Relaxed surfaces of Ba2TiSnO6 (Fm-3m)

Miller indices refer to the conventional cell with roughly a = 8.1 Å. A slab's termination, or an adsorbate's site, needn't be the most stable one. Unless it was free, the lattice is the bulk crystal's, which may come from another functional.

A (210) slab (12 Ba, 36 O, 6 Sn and 6 Ti atoms), relaxed in r2SCAN:
60
Lattice="8.1237 0 0 -4.0618 9.0825 0 0 0 26.699" pbc="T T F"
O 4.501 1.152 6.93
Ba 5.995 2.982 7.778
O 2.888 8.579 8.097
Sn 3.808 0.393 8.509
O -2.197 8.958 8.47
O -0.154 4.794 8.818
O 4.204 4.613 8.881
Ti 0.111 0.157 9.01
Ba 2.013 6.32 9.381
O -0.238 1.885 9.537
Ba -1.967 6.397 9.734
O 4.102 1.936 9.776
O 0.16 8.171 9.927
Ti 4.032 3.782 10.44
Sn 0.002 3.737 10.491
O 2.056 3.688 10.647
O 4.071 8.291 10.605
O 6.04 3.672 10.694
O 4.035 5.5 11.449
Ba 5.962 0.957 11.496
Ba 2.143 1.003 11.567
O -0.001 5.539 11.634
O 0.018 2.666 12.389
O -1.932 7.342 12.352
O 1.936 7.34 12.406
Sn 4.048 7.295 12.418
O 4.036 2.725 12.498
Ti 0.024 7.151 12.638
Ba 2.127 4.553 13.348
O -0.021 9.038 13.275
O 0.021 0.045 13.424
Ba 5.997 4.529 13.351
Ti -0.024 1.931 14.061
O 4.088 6.358 14.201
O 1.932 1.74 14.347
O 6.188 1.743 14.293
Sn 4.076 1.788 14.281
O -0.018 6.416 14.31
O 0.001 3.543 15.065
Ba -2.143 8.079 15.132
Ba 2.162 8.126 15.203
O 4.089 3.582 15.25
O 2.083 5.411 16.005
O 4.052 0.792 16.094
O -2.056 5.394 16.052
Sn -0.002 5.345 16.208
Ti 4.092 5.301 16.259
O -0.16 0.911 16.772
O 4.021 7.147 16.923
Ba 1.967 2.686 16.965
O 0.238 7.198 17.162
Ba 6.11 2.762 17.318
Ti -0.111 8.926 17.689
O 3.92 4.469 17.818
O 0.154 4.288 17.881
O 2.197 0.124 18.229
Sn -3.808 8.689 18.19
O 5.236 0.503 18.602
Ba 2.129 6.101 18.921
O 3.623 7.931 19.769

A (210) slab (24 Ba, 72 O, 12 Sn and 12 Ti atoms), relaxed in r2SCAN with the first 40 atoms held:
120
Lattice="9.9494 0 0 -3.3165 14.8317 0 0 0 25.8547" pbc="T T F"
O 2.507 3.328 11.533
O 5.823 10.744 11.533
Sn 6.633 1.483 11.576
O 7.481 3.381 11.576
Ti 8.291 5.191 11.576
O -0.849 7.002 11.576
O 4.126 7.054 11.618
Sn 0 8.899 11.576
O 0.849 10.796 11.576
Ti 1.658 12.607 11.576
O 2.468 14.417 11.576
O -2.507 14.47 11.618
Ba 3.316 0.742 12.484
O 8.33 0.724 12.505
Ba 4.975 4.45 12.484
O -0.039 4.467 12.463
O 1.697 8.14 12.505
Ba 6.633 8.157 12.484
Ba -1.658 11.865 12.484
O 3.278 11.883 12.463
O 7.481 5.553 13.35
O 0.849 12.969 13.35
Ti 0 0 13.392
O 0.81 1.81 13.392
O 5.784 1.863 13.435
Sn 1.658 3.708 13.392
O 2.507 5.605 13.392
Ti 3.316 7.416 13.392
O 4.126 9.226 13.392
O -0.849 9.279 13.435
Sn 4.975 11.124 13.392
O 5.823 13.021 13.392
O 3.355 2.949 14.322
Ba 8.291 2.966 14.3
Ba 0 6.674 14.3
O 4.936 6.692 14.279
Ba 1.658 10.382 14.3
O 6.672 10.365 14.322
O -1.697 14.107 14.279
Ba 3.316 14.09 14.3
O 7.412 0.131 7.222
O 8.995 2.911 7.579
O 0.65 6.379 7.604
O 2.152 9.672 7.628
Sn 3.335 11.428 7.84
Ti 8.543 1.033 8.117
O 4.275 2.536 8.127
Sn 0.184 4.463 8.08
O 6.034 6.205 8.078
O 7.563 9.949 8.127
O -0.51 13.607 8.097
Ti 1.743 7.948 8.175
Ba 4.981 0.06 8.611
Ba 6.481 3.789 8.73
O 9.917 0.072 8.836
Ba 8.119 7.476 8.776
Ba -0.151 11.186 8.755
O 1.724 3.713 8.934
O 3.21 7.353 8.894
O 4.937 11.003 8.915
O 2.436 12.168 9.544
Ti 3.408 2.895 9.595
O 0.799 8.416 9.639
Ti 6.684 10.357 9.574
O 7.549 1.248 9.68
O -0.865 4.899 9.708
Sn 5.015 6.639 9.718
Sn -1.625 14.097 9.661
O -2.508 12.2 9.814
O 2.545 1.136 9.854
O 4.173 4.766 9.87
O 5.826 8.539 9.861
Ba 5.051 13.287 10.62
O 4.983 2.219 10.672
O -1.641 9.636 10.655
Ba 3.424 9.615 10.749
Ba 0.123 2.214 10.759
Ba 1.751 5.827 10.78
O 6.713 5.903 10.769
O 0.088 13.287 10.755
O 9.114 0.376 15.14
O 2.478 7.792 15.131
O 4.197 0.414 15.224
Ti 4.849 2.282 15.195
O 5.805 4.009 15.227
O 0.799 4.094 15.207
Sn 6.613 5.941 15.19
O 7.515 7.833 15.225
Ti -1.784 9.696 15.196
O -0.828 11.427 15.222
O 4.11 11.506 15.206
Sn -0.026 13.36 15.196
O 8.273 5.201 16.214
O 1.636 12.615 16.209
O 6.637 1.481 16.347
O 0.004 8.898 16.341
Ba 1.664 1.429 16.443
Ba 3.364 5.221 16.443
Ba 4.983 8.843 16.44
Ba 6.676 12.64 16.436
Ti 0.148 4.384 16.907
Ti 3.463 11.799 16.907
Sn 8.357 0.712 16.986
O 4.293 2.528 16.955
Sn 1.724 8.129 16.983
O 7.61 9.947 16.954
O 8.957 2.771 17.137
O 0.59 6.312 17.135
O 5.901 6.261 17.073
O 2.32 10.187 17.136
O -0.735 13.677 17.079
O 3.904 13.723 17.135
Ba 4.894 0.019 17.712
Ba 6.566 3.756 17.711
Ba 8.21 7.434 17.711
Ba -0.07 11.172 17.712
O 1.494 3.784 17.811
O 4.81 11.195 17.806
O 9.873 0.033 17.937
O 3.243 7.45 17.929

A (211) slab (14 Ba, 42 O, 7 Sn and 7 Ti atoms), relaxed in r2SCAN:
70
Lattice="5.7443 0 0 0 14.0706 0 0 0 27.4465" pbc="T T F"
O 2.872 1.271 7.401
O 2.87 8.446 7.659
Ba 2.87 13.045 8.532
Ba 2.872 6.04 8.608
Sn 2.872 2.457 8.86
O 0 5.988 8.91
O 0.003 13.132 8.874
Ti 2.872 9.48 9.034
O 1.416 3.611 9.496
O 4.328 3.61 9.497
O 1.43 10.522 9.483
O 4.316 10.523 9.479
Ti 0 4.83 10.236
Sn 0 11.795 10.321
O 2.871 1.108 10.365
Ba 5.744 1.186 10.437
Ba 0.001 8.217 10.447
O 2.875 8.19 10.371
O 1.424 5.861 11.194
O 4.322 5.861 11.195
O 1.502 12.897 11.297
O 4.241 12.897 11.295
O 0.001 3.528 12.063
Ba 2.872 3.541 12.095
Sn 2.872 7.004 12.08
O 5.743 10.518 12.068
Ba 2.872 10.624 12.13
Ti 2.872 14.043 12.054
O 1.482 1.139 12.833
O 4.262 1.139 12.832
O 1.404 8.239 12.896
O 4.34 8.239 12.898
Sn 0 2.345 13.723
Ba 0 5.816 13.71
O 2.872 5.827 13.744
Ti 0 9.38 13.723
Ba 0 12.944 13.736
O 2.873 12.934 13.702
O 1.404 10.522 14.549
O 1.482 3.552 14.614
O 4.262 3.551 14.613
O 4.34 10.521 14.551
Ba 2.872 8.137 15.317
Ba 2.872 1.149 15.352
O 5.744 1.163 15.383
Ti 2.873 4.718 15.393
O 0.001 8.243 15.379
Sn 2.872 11.757 15.366
O 4.242 5.864 16.15
O 1.503 5.864 16.152
O 1.422 12.9 16.252
O 4.321 12.9 16.253
Ba 0.001 3.505 17.009
Ba 5.744 10.544 17
O 2.873 3.582 17.081
Sn 0 6.965 17.126
O 2.87 10.571 17.076
Ti 0 13.93 17.211
O 1.416 1.08 17.95
O 4.329 1.079 17.951
O 1.429 8.238 17.968
O 4.315 8.239 17.964
Ti 2.872 9.28 18.412
O 0 12.773 18.536
Sn 2.873 2.233 18.587
O 5.741 5.629 18.572
Ba 2.873 12.721 18.839
Ba 2.874 5.716 18.915
O 2.874 10.315 19.788
O 2.872 3.42 20.045

A (100) slab (6 Ba, 18 O, 3 Sn and 3 Ti atoms), relaxed in r2SCAN with the first 10 atoms held:
30
Lattice="5.7443 0 0 0 5.7443 0 0 0 26.0022" pbc="T T F"
Ba 2.872 0 12.009
Ba 0 2.872 12.009
O 2.872 2.872 11.962
O 0 0 12.057
Ti 0 0 14.04
O 1.402 1.402 14.04
O 4.342 1.402 14.04
Sn 2.872 2.872 14.04
O 1.402 4.342 14.04
O 4.342 4.342 14.04
O 0 0 7.902
Ba 2.872 0 8.049
Ba 0 2.872 8.049
O 2.872 2.872 8.029
O 1.468 1.468 9.947
O 4.276 1.468 9.947
Ti 2.872 2.872 9.909
O 1.468 4.276 9.947
O 4.276 4.276 9.947
Sn 0 0 9.956
O 0 0 16.016
Ba 2.872 0 16.146
Ba 0 2.872 16.146
O 2.872 2.872 16.136
Ti 2.872 2.872 17.984
Sn 0 0 18.062
O 1.474 1.474 18.102
O 4.271 1.474 18.102
O 1.474 4.271 18.102
O 4.271 4.271 18.102

A (110) slab (8 Ba, 24 O, 4 Sn and 4 Ti atoms), relaxed in r2SCAN:
40
Lattice="5.7443 0 0 0 8.1237 0 0 0 27.3559" pbc="T T F"
O 4.474 0 8.133
O 1.346 4.062 8.278
Ba 5.715 2.022 9.217
Ba 5.715 6.101 9.217
Sn 3.035 0 9.426
O 2.9 2.106 9.405
O 2.9 6.018 9.405
Ti 2.61 4.062 9.475
O 1.344 0 10.56
O 4.459 4.062 10.608
O 4.301 0 11.022
O 1.586 4.062 10.993
O 0.03 1.971 12.236
Ba 2.871 2.02 12.244
Sn 5.703 4.062 12.228
Ba 2.871 6.103 12.244
O 0.03 6.153 12.236
Ti 5.742 0 12.267
O 1.53 0 13.534
O 4.15 4.062 13.611
O 4.466 0 13.745
O 1.342 4.062 13.821
Sn 2.914 0 15.128
Ba 0.001 2.042 15.112
O 2.842 2.091 15.12
Ti 2.874 4.062 15.089
O 2.842 6.033 15.12
Ba 0.001 6.082 15.112
O 4.315 4.062 16.334
O 1.286 0 16.363
O 4.157 0 16.748
O 1.528 4.062 16.796
Ti 0.262 0 17.881
Sn 5.581 4.062 17.93
O 5.716 1.956 17.951
O 5.716 6.167 17.951
Ba 2.902 2.039 18.139
Ba 2.902 6.084 18.139
O 1.526 0 19.078
O 4.142 4.062 19.223

A (100) slab (12 Ba, 36 O, 6 Sn and 6 Ti atoms), relaxed in r2SCAN:
60
Lattice="5.7443 0 0 0 11.4886 0 0 0 28.0807" pbc="T T F"
O 0 0.222 7.894
Ba 2.872 0.017 8.046
O 2.872 2.663 7.991
Ba 0 2.782 8.009
Ti 2.872 2.918 9.763
O 1.382 4.301 9.818
O 4.362 4.301 9.818
O 1.556 9.991 9.896
O 4.188 9.991 9.896
Sn 0 11.403 9.878
O 1.473 1.473 9.986
O 4.271 1.473 9.986
O 1.474 7.225 10.023
O 4.27 7.225 10.023
Sn 0 5.807 10.063
Ti 2.872 8.567 10.193
Ba 0 2.83 11.938
O 2.872 2.958 11.947
Ba 2.872 0.072 11.975
Ba 2.872 5.679 11.973
Ba 0 8.648 12.022
O 2.872 8.646 12.004
O 0 11.421 12.009
O 0 5.694 12.073
Ti 0 0 14.04
O 1.4 1.402 14.017
O 4.344 1.402 14.017
Sn 2.872 2.884 13.965
Ti 0 5.744 14.04
O 1.401 7.144 13.991
O 4.343 7.144 13.991
O 1.401 4.344 14.09
O 4.343 4.344 14.09
Sn 2.872 8.605 14.116
O 1.4 10.087 14.064
O 4.344 10.087 14.064
O 0 5.794 16.007
O 0 0.068 16.071
Ba 0 2.84 16.059
O 2.872 2.842 16.076
Ba 2.872 5.81 16.108
O 2.872 8.531 16.134
Ba 0 8.658 16.143
Ba 2.872 11.416 16.106
Ti 2.872 2.921 17.888
Sn 0 5.681 18.018
O 1.474 4.264 18.058
O 4.27 4.264 18.058
O 1.473 10.016 18.095
O 4.271 10.016 18.095
Sn 0 0.086 18.202
O 1.556 1.498 18.185
O 4.188 1.498 18.185
O 1.382 7.187 18.263
O 4.362 7.187 18.263
Ti 2.872 8.571 18.318
Ba 2.872 11.472 20.035
Ba 0 8.707 20.072
O 2.872 8.825 20.09
O 0 11.267 20.187
